Relaxed structures from a DFT study of an adatom of Sn on free-standing monolayer GaS

They can include metastable forms and reference structures, such as a clean host or a free molecule. Learned potentials proposed many of the starting structures, and made any amorphous part.

A slab (Ga72S72Sn, charge +1, net moment 1 μB), relaxed in HSE06:
145
Lattice="21.5908 0 0 -10.7954 18.6982 0 0 0 21" pbc="T T F"
S 7.16 14.536 7.148
S -0.004 2.101 7.196
S 3.6 2.101 7.192
S 7.198 2.093 7.201
S 10.794 2.091 7.21
S 14.388 2.091 7.217
S 17.983 2.087 7.229
S -1.809 5.204 7.215
S 1.793 5.209 7.206
S 5.396 5.211 7.203
S 8.995 5.207 7.21
S 12.59 5.206 7.219
S 16.185 5.203 7.223
S -3.609 8.318 7.218
S -0.011 8.318 7.21
S 3.589 8.319 7.204
S 7.194 8.322 7.208
S 10.792 8.32 7.218
S 14.385 8.32 7.223
S -5.407 11.434 7.215
S -1.81 11.434 7.209
S 1.786 11.433 7.202
S 5.382 11.428 7.193
S 8.996 11.433 7.21
S 12.586 11.435 7.228
S -7.191 14.549 7.196
S 10.807 14.545 7.172
S -3.601 14.551 7.205
S -0.009 14.552 7.204
S 3.58 14.55 7.193
S -8.985 17.68 7.173
S -5.389 17.67 7.191
S -1.798 17.671 7.203
S 1.795 17.672 7.207
S 5.391 17.677 7.21
S 8.992 17.69 7.172
Ga 8.972 15.582 8.132
Ga 0.013 0.02 8.221
Ga 3.617 0.025 8.244
Ga 7.178 12.464 8.242
Ga -8.985 15.604 8.221
Ga 5.375 15.588 8.242
Ga 7.203 0.016 8.264
Ga 10.79 0.014 8.273
Ga 14.378 0.017 8.276
Ga 17.989 0.006 8.259
Ga -1.802 3.133 8.275
Ga 1.804 3.135 8.264
Ga 5.403 3.135 8.265
Ga 8.994 3.13 8.274
Ga 12.585 3.129 8.283
Ga 16.177 3.131 8.289
Ga -3.607 6.244 8.285
Ga -0.006 6.245 8.276
Ga 3.595 6.244 8.271
Ga 7.194 6.242 8.273
Ga 10.79 6.239 8.283
Ga 14.386 6.242 8.288
Ga 8.99 9.348 8.277
Ga 12.587 9.349 8.289
Ga -5.404 9.357 8.285
Ga -1.808 9.358 8.278
Ga 1.789 9.357 8.271
Ga 5.388 9.352 8.268
Ga -7.196 12.476 8.275
Ga -3.603 12.475 8.275
Ga -0.011 12.474 8.271
Ga 3.583 12.471 8.26
Ga 10.786 12.481 8.257
Ga -5.391 15.598 8.263
Ga -1.803 15.595 8.27
Ga 1.785 15.593 8.267
Ga 8.913 15.547 10.572
Ga 0.068 0.046 10.68
Ga 3.636 0.036 10.706
Ga 7.205 0.018 10.727
Ga 10.786 0.014 10.735
Ga 14.364 0.017 10.74
Ga 17.912 0.034 10.733
Ga -1.802 3.129 10.735
Ga 1.81 3.138 10.727
Ga 5.405 3.136 10.727
Ga 8.993 3.129 10.737
Ga 12.582 3.129 10.746
Ga -3.606 6.243 10.747
Ga -0.006 6.243 10.738
Ga 3.596 6.244 10.733
Ga 7.192 6.239 10.736
Ga 10.788 6.237 10.746
Ga 8.984 9.336 10.74
Ga -5.404 9.359 10.747
Ga -1.807 9.359 10.741
Ga 1.789 9.356 10.733
Ga 5.386 9.351 10.73
Ga 10.772 12.399 10.732
Ga -7.2 12.479 10.735
Ga -3.604 12.477 10.737
Ga -0.011 12.475 10.733
Ga 3.581 12.469 10.722
Ga 7.169 12.453 10.704
Ga -8.935 15.64 10.68
Ga -5.386 15.602 10.727
Ga -1.803 15.595 10.732
Ga 1.782 15.592 10.729
Ga 5.361 15.585 10.704
Ga 16.172 3.134 10.751
Ga 14.385 6.242 10.751
Ga 12.587 9.344 10.752
S 10.767 14.616 11.721
S 9.032 17.619 11.72
S 0.004 2.077 11.794
S 3.603 2.093 11.793
S 7.194 2.09 11.799
S 10.787 2.087 11.808
S 14.383 2.085 11.817
S 17.989 2.08 11.814
S -1.803 5.195 11.809
S 1.796 5.202 11.802
S 5.393 5.205 11.802
S 8.988 5.204 11.808
S 12.587 5.204 11.816
S 16.187 5.203 11.819
S -3.605 8.321 11.812
S -0.007 8.318 11.805
S 3.59 8.32 11.801
S 7.184 8.319 11.806
S 10.784 8.319 11.817
S 14.387 8.322 11.819
S -5.411 11.444 11.808
S -1.808 11.438 11.805
S 1.791 11.436 11.798
S 5.387 11.437 11.79
S 8.968 11.434 11.805
S 12.582 11.445 11.813
S 3.589 14.55 11.79
S -7.208 14.568 11.793
S -3.605 14.557 11.801
S -0.008 14.553 11.8
S 7.189 14.552 11.756
S -8.975 17.686 11.78
S -5.395 17.677 11.792
S -1.804 17.671 11.801
S 1.788 17.666 11.805
S 5.377 17.653 11.805
Sn 9.909 16.123 13.852

A slab (Ga72S72Sn, charge +1, net moment 1 μB), relaxed in HSE06:
145
Lattice="21.5908 0 0 -10.7954 18.6982 0 0 0 21" pbc="T T F"
S 8.96 17.639 7.147
S -0.004 2.094 7.171
S 3.61 2.084 7.171
S 7.205 2.075 7.188
S 10.797 2.075 7.198
S 14.391 2.077 7.203
S 17.987 2.082 7.206
S -1.808 5.189 7.225
S 1.795 5.203 7.193
S 5.399 5.203 7.188
S 8.997 5.195 7.197
S 12.593 5.194 7.205
S 16.188 5.194 7.213
S -3.606 8.305 7.219
S -0.01 8.306 7.211
S 3.592 8.311 7.202
S 7.195 8.313 7.198
S 10.794 8.31 7.205
S 14.39 8.308 7.214
S -5.406 11.423 7.219
S -1.81 11.421 7.214
S 1.788 11.421 7.205
S 5.389 11.422 7.199
S 8.993 11.425 7.203
S 12.591 11.423 7.213
S -7.206 14.538 7.225
S -3.607 14.537 7.211
S -0.011 14.537 7.205
S 3.585 14.536 7.198
S 7.182 14.531 7.189
S 10.796 14.536 7.206
S -8.984 17.648 7.171
S -5.392 17.652 7.193
S -1.802 17.654 7.201
S 1.79 17.655 7.199
S 5.379 17.653 7.189
Ga 10.772 18.685 8.133
Ga 3.61 0.008 8.219
Ga 1.812 3.123 8.22
Ga 5.417 3.128 8.241
Ga 8.978 15.567 8.239
Ga 7.174 18.691 8.238
Ga 7.203 0.002 8.26
Ga 10.792 -0.001 8.266
Ga 9.002 3.119 8.26
Ga 12.59 3.117 8.268
Ga 16.177 3.119 8.273
Ga 19.788 3.109 8.256
Ga -0.003 6.235 8.272
Ga 3.603 6.238 8.26
Ga 7.202 6.237 8.26
Ga 10.794 6.232 8.269
Ga 14.385 6.232 8.278
Ga 17.977 6.234 8.285
Ga -1.808 9.347 8.281
Ga 1.793 9.347 8.272
Ga 5.395 9.347 8.266
Ga 8.994 9.345 8.268
Ga 12.589 9.342 8.278
Ga 16.185 9.345 8.283
Ga -3.605 12.46 8.281
Ga -0.008 12.461 8.274
Ga 3.589 12.459 8.267
Ga 7.187 12.455 8.263
Ga 10.79 12.451 8.273
Ga 14.387 12.452 8.285
Ga -5.397 15.579 8.271
Ga -1.804 15.578 8.271
Ga 1.789 15.577 8.266
Ga 5.382 15.573 8.256
Ga 12.586 15.583 8.255
Ga 3.584 18.695 8.263
Ga 10.712 18.651 10.573
Ga 3.661 0.044 10.678
Ga 7.209 0.006 10.723
Ga 10.792 0 10.728
Ga 1.868 3.148 10.679
Ga 5.436 3.139 10.703
Ga 9.005 3.12 10.723
Ga 12.586 3.117 10.731
Ga 16.164 3.12 10.736
Ga 19.71 3.138 10.731
Ga -0.002 6.232 10.732
Ga 3.609 6.24 10.723
Ga 7.205 6.239 10.723
Ga 10.793 6.231 10.731
Ga 14.382 6.232 10.741
Ga 17.972 6.237 10.747
Ga -1.806 9.346 10.743
Ga 1.794 9.346 10.734
Ga 5.395 9.346 10.728
Ga 8.992 9.342 10.731
Ga 12.587 9.34 10.741
Ga 16.184 9.344 10.746
Ga 10.784 12.438 10.736
Ga 14.387 12.446 10.747
Ga -3.605 12.462 10.743
Ga -0.008 12.461 10.736
Ga 3.589 12.459 10.729
Ga 7.185 12.453 10.725
Ga 12.572 15.501 10.73
Ga -5.4 15.581 10.732
Ga -1.805 15.579 10.733
Ga 1.788 15.577 10.729
Ga 5.38 15.572 10.718
Ga 8.968 15.555 10.701
Ga 3.581 18.695 10.725
Ga 7.159 18.688 10.7
S 0.037 2.025 11.72
S -9.024 17.718 11.719
S 3.621 2.091 11.778
S 7.201 2.081 11.789
S 10.791 2.075 11.797
S 14.382 2.07 11.801
S 17.972 2.057 11.802
S -1.802 5.183 11.81
S 1.803 5.18 11.791
S 5.403 5.196 11.789
S 8.993 5.192 11.794
S 12.587 5.19 11.803
S 16.182 5.188 11.813
S -3.604 8.306 11.815
S -0.004 8.299 11.805
S 3.595 8.305 11.798
S 7.193 8.308 11.797
S 10.787 8.306 11.803
S 14.386 8.306 11.811
S -5.404 11.424 11.815
S -1.806 11.423 11.808
S 1.792 11.421 11.8
S 5.39 11.422 11.796
S 8.984 11.421 11.801
S 12.584 11.421 11.813
S -7.208 14.546 11.81
S -3.611 14.546 11.804
S -0.009 14.54 11.8
S 3.59 14.538 11.793
S 7.186 14.539 11.787
S 10.767 14.536 11.802
S -5.408 17.67 11.791
S -1.806 17.66 11.797
S 1.791 17.655 11.796
S 5.388 17.652 11.787
S 8.987 17.655 11.753
Sn 0.911 0.523 13.853

A slab (Ga72S72Sn), relaxed in HSE06:
145
Lattice="21.5908 0 0 -10.7954 18.6982 0 0 0 21" pbc="T T F"
S 3.708 2.04 7.213
S 1.813 5.281 7.2
S 7.264 2.069 7.304
S 10.834 2.076 7.329
S 5.423 5.21 7.314
S 9.023 5.212 7.332
S 3.614 8.329 7.349
S -1.775 17.641 7.342
S 1.805 17.646 7.35
S 5.37 17.635 7.304
S 0.063 2.135 7.352
S 14.421 2.079 7.365
S 12.61 5.211 7.365
S 16.196 5.202 7.394
S -3.604 8.303 7.398
S -0.009 8.308 7.369
S 7.216 8.338 7.352
S 10.808 8.341 7.376
S 14.394 8.329 7.396
S -5.41 11.44 7.404
S -1.806 11.412 7.384
S 1.798 11.418 7.364
S 5.409 11.436 7.376
S 9.01 11.461 7.406
S 12.591 11.461 7.413
S -3.599 14.532 7.379
S 0 14.524 7.363
S 3.6 14.529 7.373
S -7.215 14.576 7.422
S 7.211 14.559 7.403
S 10.794 14.585 7.443
S -5.369 17.647 7.356
S 18.056 2.117 7.473
S -1.801 5.152 7.472
S -9.004 17.72 7.453
S 9.051 17.688 7.475
Ga 5.442 3.107 8.343
Ga 1.98 3.214 8.289
Ga 7.161 18.677 8.347
Ga 3.65 0.041 8.429
Ga 7.226 0.003 8.398
Ga 10.804 0.001 8.404
Ga 9.031 3.125 8.385
Ga 12.606 3.126 8.412
Ga 16.201 3.128 8.441
Ga 0.05 6.219 8.413
Ga 3.591 6.223 8.371
Ga 7.211 6.245 8.392
Ga 10.801 6.253 8.421
Ga 1.804 9.336 8.423
Ga 5.405 9.348 8.428
Ga 9.001 9.368 8.443
Ga 0.001 12.449 8.436
Ga 3.596 12.448 8.436
Ga -1.794 15.573 8.427
Ga 1.794 15.568 8.422
Ga 5.391 15.58 8.432
Ga 3.6 18.688 8.406
Ga -3.601 6.234 8.476
Ga 14.394 6.249 8.451
Ga -1.795 9.337 8.454
Ga -5.396 9.361 8.464
Ga 12.595 9.377 8.46
Ga -7.2 12.498 8.478
Ga -3.595 12.463 8.455
Ga 7.194 12.474 8.46
Ga 10.799 12.503 8.489
Ga -8.999 15.648 8.498
Ga -5.384 15.594 8.453
Ga 8.991 15.602 8.509
Ga 0.029 0.125 8.587
Ga -1.654 3.081 8.553
Ga 1.94 2.924 10.711
Ga 5.481 3.117 10.805
Ga 9.026 3.127 10.845
Ga 3.552 6.134 10.837
Ga 7.064 18.592 10.762
Ga 3.723 0.033 10.907
Ga 7.248 0.006 10.861
Ga 10.795 -0.001 10.865
Ga 0.567 0.795 10.916
Ga 12.559 3.128 10.874
Ga 16.034 3.162 10.898
Ga 0.041 6.157 10.879
Ga 7.203 6.243 10.851
Ga 17.972 6.232 10.928
Ga 10.788 6.253 10.882
Ga 14.372 6.258 10.915
Ga -1.789 9.313 10.915
Ga 1.799 9.304 10.885
Ga 5.38 9.303 10.888
Ga -5.4 9.366 10.926
Ga 8.993 9.361 10.904
Ga 12.588 9.378 10.922
Ga -0.001 12.435 10.898
Ga 3.581 12.425 10.897
Ga 7.166 12.43 10.922
Ga -7.205 12.513 10.939
Ga -3.59 12.455 10.916
Ga 5.359 15.547 10.903
Ga -5.379 15.59 10.914
Ga -1.795 15.569 10.889
Ga 1.78 15.559 10.883
Ga 3.556 18.682 10.873
Ga 10.795 12.506 10.952
Ga 8.929 15.513 10.977
Ga -9.022 15.71 10.953
Ga -1.741 3.057 11.065
S 8.915 17.694 11.811
S 17.861 2.01 11.87
S 3.766 2.109 11.933
S 7.266 2.085 11.914
S 10.795 2.075 11.94
S 1.787 5.012 11.886
S 5.413 5.185 11.885
S 8.997 5.198 11.926
S 3.584 8.232 11.925
S 1.779 17.643 11.943
S -1.77 17.652 11.943
S 14.321 2.058 11.97
S -1.812 5.2 11.979
S 12.576 5.199 11.957
S 16.159 5.196 12.003
S 0.014 8.247 11.952
S -3.607 8.308 11.993
S 7.199 8.302 11.952
S 10.792 8.32 11.97
S 14.385 8.327 11.987
S -5.402 11.445 11.989
S -1.792 11.398 11.974
S 1.791 11.384 11.962
S 5.369 11.378 11.97
S 8.988 11.435 11.988
S 12.592 11.452 12.004
S -3.582 14.533 11.974
S -0.003 14.519 11.958
S 3.567 14.511 11.958
S 7.124 14.493 12.018
S -7.209 14.604 11.987
S 10.787 14.594 12.03
S 5.328 17.636 11.971
S -5.305 17.66 11.971
S -8.924 17.809 11.981
S -0.528 1.914 12.707
Sn 19.175 0.583 13.8

A slab (Ga72S72Sn, net moment 2 μB), relaxed in HSE06:
145
Lattice="21.5908 0 0 -10.7954 18.6982 0 0 0 21" pbc="T T F"
S 0.006 2.094 6.883
S 3.604 2.088 6.889
S 7.203 2.088 6.887
S 10.801 2.088 6.887
S 14.4 2.088 6.89
S 17.999 2.094 6.884
S -1.793 5.203 6.895
S 1.805 5.206 6.887
S 5.404 5.205 6.887
S 9.002 5.205 6.887
S 12.601 5.205 6.887
S 16.199 5.206 6.887
S -3.592 8.321 6.89
S 0.006 8.321 6.889
S 3.604 8.322 6.889
S 7.203 8.321 6.887
S 10.802 8.321 6.887
S 14.4 8.322 6.889
S -5.391 11.438 6.89
S -1.793 11.438 6.89
S 1.805 11.438 6.89
S 5.402 11.437 6.888
S 9.002 11.438 6.89
S 12.602 11.437 6.888
S -7.193 14.555 6.895
S -3.593 14.553 6.89
S 0.006 14.553 6.89
S 3.606 14.555 6.895
S 7.198 14.551 6.884
S 10.806 14.551 6.884
S -8.986 17.667 6.884
S -5.39 17.669 6.887
S -1.793 17.67 6.889
S 1.804 17.669 6.888
S 5.399 17.667 6.884
S 9.002 17.67 6.909
Ga 0.018 0.018 7.946
Ga 17.986 0.018 7.946
Ga 9.002 15.579 7.947
Ga 3.607 0.01 7.954
Ga 7.203 0.011 7.953
Ga 10.801 0.011 7.954
Ga 14.397 0.01 7.955
Ga -1.793 3.124 7.959
Ga 1.806 3.13 7.954
Ga 5.405 3.128 7.953
Ga 9.002 3.127 7.953
Ga 12.6 3.128 7.953
Ga 16.198 3.13 7.954
Ga -3.594 6.244 7.956
Ga 0.007 6.244 7.956
Ga 3.605 6.244 7.953
Ga 7.203 6.244 7.953
Ga 10.802 6.244 7.953
Ga 14.4 6.244 7.954
Ga -5.391 9.36 7.955
Ga -1.793 9.36 7.956
Ga 1.805 9.36 7.955
Ga 5.404 9.36 7.954
Ga 9.002 9.359 7.953
Ga 12.601 9.36 7.954
Ga -7.191 12.475 7.956
Ga -3.592 12.476 7.956
Ga 0.006 12.476 7.956
Ga 3.604 12.475 7.956
Ga 7.201 12.474 7.955
Ga 10.803 12.474 7.955
Ga -8.993 15.594 7.959
Ga -5.39 15.593 7.956
Ga -1.793 15.592 7.955
Ga 1.804 15.593 7.956
Ga 5.406 15.594 7.959
Ga 0.053 0.038 10.406
Ga 3.606 0.01 10.417
Ga 7.203 0.011 10.415
Ga 10.801 0.011 10.415
Ga 14.398 0.01 10.417
Ga 17.952 0.038 10.407
Ga -1.793 3.121 10.423
Ga 1.805 3.129 10.416
Ga 5.405 3.128 10.414
Ga 9.002 3.127 10.414
Ga 12.6 3.128 10.414
Ga 16.199 3.129 10.417
Ga -3.593 6.243 10.417
Ga 0.007 6.243 10.417
Ga 3.605 6.243 10.415
Ga 7.203 6.243 10.414
Ga 10.801 6.243 10.414
Ga 14.4 6.243 10.415
Ga -5.391 9.36 10.417
Ga -1.793 9.36 10.417
Ga 1.805 9.36 10.417
Ga 5.404 9.359 10.415
Ga 9.002 9.359 10.415
Ga 12.6 9.359 10.415
Ga -7.191 12.476 10.417
Ga -3.592 12.476 10.417
Ga 0.006 12.476 10.417
Ga 3.605 12.476 10.418
Ga 7.202 12.475 10.417
Ga 10.803 12.475 10.417
Ga 9.002 15.539 10.407
Ga -8.995 15.596 10.423
Ga -5.391 15.593 10.417
Ga -1.793 15.593 10.417
Ga 1.805 15.593 10.418
Ga 5.409 15.596 10.423
S 9.002 17.671 11.429
S 0.01 2.092 11.497
S 3.606 2.089 11.479
S 7.203 2.089 11.48
S 10.801 2.089 11.48
S 14.399 2.089 11.479
S 17.995 2.092 11.497
S -1.793 5.203 11.48
S 1.806 5.206 11.482
S 5.404 5.205 11.48
S 9.002 5.205 11.479
S 12.6 5.205 11.48
S 16.198 5.206 11.482
S -3.592 8.321 11.482
S 0.006 8.321 11.482
S 3.605 8.321 11.481
S 7.203 8.32 11.48
S 10.801 8.32 11.48
S 14.4 8.321 11.481
S -5.392 11.438 11.483
S -1.793 11.437 11.483
S 1.805 11.437 11.483
S 5.403 11.436 11.483
S 9.002 11.436 11.479
S 12.601 11.436 11.483
S 7.202 14.549 11.497
S 10.803 14.549 11.497
S -7.192 14.555 11.481
S -3.593 14.554 11.482
S 0.006 14.554 11.483
S 3.606 14.555 11.481
S -8.985 17.672 11.497
S -5.39 17.671 11.482
S -1.793 17.671 11.481
S 1.804 17.671 11.483
S 5.399 17.672 11.497
Sn 9.006 17.681 14.117

A slab (Ga72S72Sn, charge -1, net moment 1 μB), relaxed in HSE06:
145
Lattice="21.5908 0 0 -10.7954 18.6982 0 0 0 21" pbc="T T F"
S 14.325 2.037 7.424
S 16.2 5.262 7.424
S 3.609 2.068 7.499
S 7.193 2.072 7.474
S 10.765 2.066 7.471
S 1.802 5.233 7.5
S 5.408 5.218 7.488
S 9.005 5.217 7.479
S 12.599 5.21 7.501
S 3.601 8.351 7.509
S 7.212 8.358 7.523
S 10.802 8.351 7.541
S 5.4 11.479 7.548
S -1.813 17.638 7.511
S 1.794 17.643 7.541
S 17.974 2.116 7.639
S -3.597 8.302 7.571
S -0.006 8.306 7.569
S 14.381 8.337 7.564
S -5.423 11.433 7.59
S -1.813 11.417 7.569
S 1.805 11.451 7.574
S 9.017 11.484 7.598
S 12.563 11.48 7.634
S -3.627 14.53 7.57
S -0.009 14.533 7.555
S -7.248 14.556 7.641
S 3.626 14.583 7.612
S -5.413 17.644 7.555
S -1.787 5.132 7.679
S -9.022 17.664 7.685
S 5.443 17.718 7.721
S -0.023 2.088 7.758
S 7.263 14.638 7.874
S 10.689 14.648 7.902
S 8.989 17.697 7.903
Ga 5.411 3.128 8.546
Ga 8.988 3.127 8.534
Ga 12.579 3.104 8.531
Ga 16.052 3.195 8.529
Ga 3.612 0.021 8.64
Ga 7.198 0.004 8.572
Ga 10.782 -0.002 8.567
Ga 14.357 0.038 8.647
Ga 1.865 3.172 8.587
Ga 0.02 6.228 8.649
Ga 14.421 6.221 8.578
Ga 17.965 6.209 8.627
Ga 3.612 6.264 8.557
Ga 7.213 6.259 8.552
Ga 10.804 6.25 8.564
Ga -1.806 9.339 8.638
Ga 16.19 9.342 8.636
Ga 1.803 9.359 8.611
Ga 5.401 9.385 8.584
Ga 9.008 9.386 8.621
Ga 12.592 9.37 8.645
Ga -3.611 12.456 8.641
Ga -0.014 12.464 8.629
Ga -1.814 15.576 8.608
Ga 1.784 15.588 8.635
Ga 3.608 12.498 8.652
Ga 7.197 12.455 8.684
Ga 14.383 12.474 8.693
Ga -5.414 15.581 8.654
Ga 19.711 3.079 8.831
Ga 10.776 12.49 8.767
Ga -8.992 15.61 8.797
Ga 5.369 15.649 8.775
Ga 0.042 0.03 8.854
Ga 17.984 0.121 8.896
Ga 8.958 15.717 9.139
Ga 7.224 0.008 11.032
Ga 10.755 0.001 11.029
Ga 16.053 2.895 10.955
Ga 5.463 3.139 11.007
Ga 8.988 3.13 10.993
Ga 12.526 3.11 10.992
Ga 2.026 3.262 11.013
Ga 14.461 6.124 11.045
Ga 10.809 6.241 11.022
Ga 3.644 6.286 11.019
Ga 7.227 6.254 11.01
Ga 5.387 9.347 11.044
Ga 3.695 0.029 11.097
Ga 14.269 0.011 11.119
Ga 17.981 6.136 11.091
Ga 0.044 6.226 11.108
Ga -1.811 9.31 11.098
Ga 12.621 9.314 11.106
Ga 16.201 9.302 11.096
Ga 1.802 9.353 11.073
Ga 9.013 9.36 11.085
Ga 7.14 12.346 11.115
Ga -3.605 12.438 11.103
Ga -0.026 12.447 11.089
Ga 3.591 12.485 11.119
Ga -5.387 15.574 11.116
Ga -1.816 15.57 11.069
Ga 1.75 15.571 11.097
Ga 17.412 0.77 11.205
Ga 10.801 12.447 11.22
Ga 14.405 12.442 11.155
Ga -8.956 15.585 11.248
Ga 5.346 15.654 11.218
Ga 0.175 0.074 11.315
Ga -1.698 3.028 11.332
Ga 8.872 15.612 11.676
S 3.725 2.126 12.133
S 7.227 2.093 12.087
S 10.732 2.082 12.079
S 0.341 2.29 12.147
S 16.223 4.999 12.102
S 5.438 5.218 12.069
S 9.007 5.199 12.075
S 12.587 5.179 12.071
S -3.603 8.242 12.149
S 14.418 8.224 12.13
S 3.613 8.321 12.124
S 7.197 8.308 12.103
S 10.799 8.287 12.138
S 1.78 11.422 12.147
S -5.315 17.669 12.15
S -1.811 17.655 12.116
S 14.206 2.094 12.151
S -1.762 5.211 12.19
S 1.906 5.284 12.152
S 0.014 8.313 12.154
S -5.381 11.378 12.18
S -1.811 11.392 12.162
S 5.335 11.352 12.185
S 8.975 11.388 12.225
S 12.626 11.368 12.222
S 6.984 14.322 12.23
S -7.135 14.511 12.24
S -3.589 14.522 12.158
S -0.045 14.52 12.153
S 3.519 14.553 12.208
S 1.687 17.642 12.155
S 5.278 17.779 12.226
S 10.872 14.49 12.337
S -8.781 17.676 12.276
S 18.672 1.748 12.879
S 8.22 16.674 13.576
Sn 9.561 18.641 13.555

A slab (Ga72S72Sn, charge -1, net moment 3 μB), relaxed in HSE06:
145
Lattice="21.5908 0 0 -10.7954 18.6982 0 0 0 21" pbc="T T F"
S -0.007 2.082 6.869
S 3.597 2.077 6.869
S 7.195 2.077 6.869
S 10.797 2.077 6.869
S 14.395 2.077 6.868
S 17.999 2.082 6.869
S -1.799 5.191 6.88
S 1.798 5.192 6.876
S 5.396 5.193 6.869
S 8.996 5.194 6.871
S 12.597 5.193 6.869
S 16.194 5.193 6.876
S -3.599 8.311 6.87
S 0.001 8.311 6.87
S 3.596 8.312 6.869
S 7.197 8.312 6.869
S 10.795 8.312 6.869
S 14.396 8.312 6.869
S -5.398 11.426 6.87
S -1.799 11.427 6.882
S 1.799 11.426 6.87
S 5.398 11.428 6.877
S 8.996 11.428 6.868
S 12.594 11.429 6.876
S -7.199 14.544 6.881
S -3.598 14.544 6.87
S 0 14.544 6.87
S 3.601 14.544 6.881
S 7.19 14.547 6.868
S 10.803 14.547 6.869
S -8.996 17.651 6.869
S -5.4 17.659 6.876
S -1.799 17.657 6.869
S 1.801 17.659 6.876
S 5.397 17.651 6.869
S 8.996 17.66 6.901
Ga 0.017 0.01 7.949
Ga 3.583 0.003 7.945
Ga 7.198 -0.002 7.937
Ga 10.794 -0.002 7.937
Ga 14.409 0.003 7.945
Ga 17.975 0.01 7.947
Ga 1.794 3.101 7.945
Ga 5.394 3.114 7.934
Ga 8.996 3.11 7.935
Ga 12.598 3.114 7.934
Ga 16.198 3.101 7.945
Ga 19.792 3.112 7.947
Ga -3.596 6.235 7.942
Ga -0.002 6.234 7.942
Ga 3.598 6.235 7.937
Ga 7.192 6.236 7.935
Ga 10.8 6.236 7.935
Ga 14.395 6.235 7.937
Ga -5.397 9.35 7.936
Ga -1.799 9.341 7.94
Ga 1.799 9.349 7.936
Ga 5.396 9.349 7.938
Ga 12.597 9.349 7.937
Ga 8.996 9.353 7.934
Ga -7.194 12.467 7.942
Ga -3.606 12.47 7.94
Ga 0.007 12.469 7.94
Ga 3.596 12.467 7.943
Ga 7.208 12.477 7.945
Ga 10.785 12.478 7.945
Ga -5.397 15.579 7.942
Ga -1.799 15.581 7.936
Ga 1.799 15.579 7.942
Ga 5.402 15.584 7.947
Ga 8.996 15.563 7.948
Ga 12.591 15.584 7.947
Ga 0.052 0.029 10.4
Ga 3.582 0.003 10.4
Ga 7.198 -0.002 10.396
Ga 14.41 0.003 10.4
Ga 17.942 0.029 10.399
Ga 1.794 3.101 10.4
Ga 5.394 3.114 10.397
Ga 8.996 3.111 10.392
Ga 12.598 3.114 10.397
Ga 16.199 3.101 10.4
Ga 19.792 3.107 10.414
Ga -3.596 6.234 10.399
Ga -0.002 6.234 10.399
Ga 3.598 6.235 10.396
Ga 7.192 6.235 10.393
Ga 10.8 6.235 10.392
Ga 14.395 6.235 10.396
Ga -5.397 9.349 10.399
Ga -1.799 9.341 10.398
Ga 1.799 9.349 10.399
Ga 5.396 9.349 10.396
Ga 12.597 9.349 10.396
Ga 8.996 9.353 10.397
Ga -7.195 12.467 10.399
Ga -3.605 12.469 10.398
Ga 0.007 12.469 10.398
Ga 3.597 12.467 10.4
Ga 7.207 12.478 10.4
Ga 10.785 12.478 10.4
Ga 8.996 15.523 10.399
Ga -5.398 15.579 10.399
Ga -1.799 15.581 10.399
Ga 1.8 15.579 10.4
Ga 5.406 15.586 10.414
Ga 12.587 15.587 10.414
Ga -0.001 18.696 10.396
S 0 2.085 11.491
S 3.602 2.079 11.469
S 7.197 2.078 11.46
S 10.796 2.078 11.46
S 14.391 2.079 11.469
S 17.992 2.084 11.491
S -1.799 5.195 11.465
S 1.801 5.195 11.462
S 5.398 5.193 11.46
S 8.996 5.194 11.455
S 12.595 5.194 11.46
S 16.192 5.195 11.462
S -3.6 8.312 11.467
S 0.001 8.312 11.467
S 3.597 8.311 11.463
S 7.197 8.31 11.46
S 10.795 8.31 11.46
S 14.395 8.311 11.463
S -5.397 11.425 11.467
S -1.799 11.427 11.455
S 1.799 11.425 11.467
S 5.398 11.425 11.462
S 8.996 11.423 11.469
S 12.595 11.425 11.462
S -7.196 14.543 11.465
S -3.597 14.543 11.467
S -0.002 14.543 11.467
S 3.598 14.542 11.466
S 7.191 14.539 11.491
S 10.802 14.539 11.49
S -8.99 17.656 11.493
S -5.396 17.66 11.462
S -1.799 17.658 11.463
S 1.798 17.66 11.462
S 5.392 17.656 11.49
S 8.996 17.659 11.459
Sn 8.997 17.657 14.132
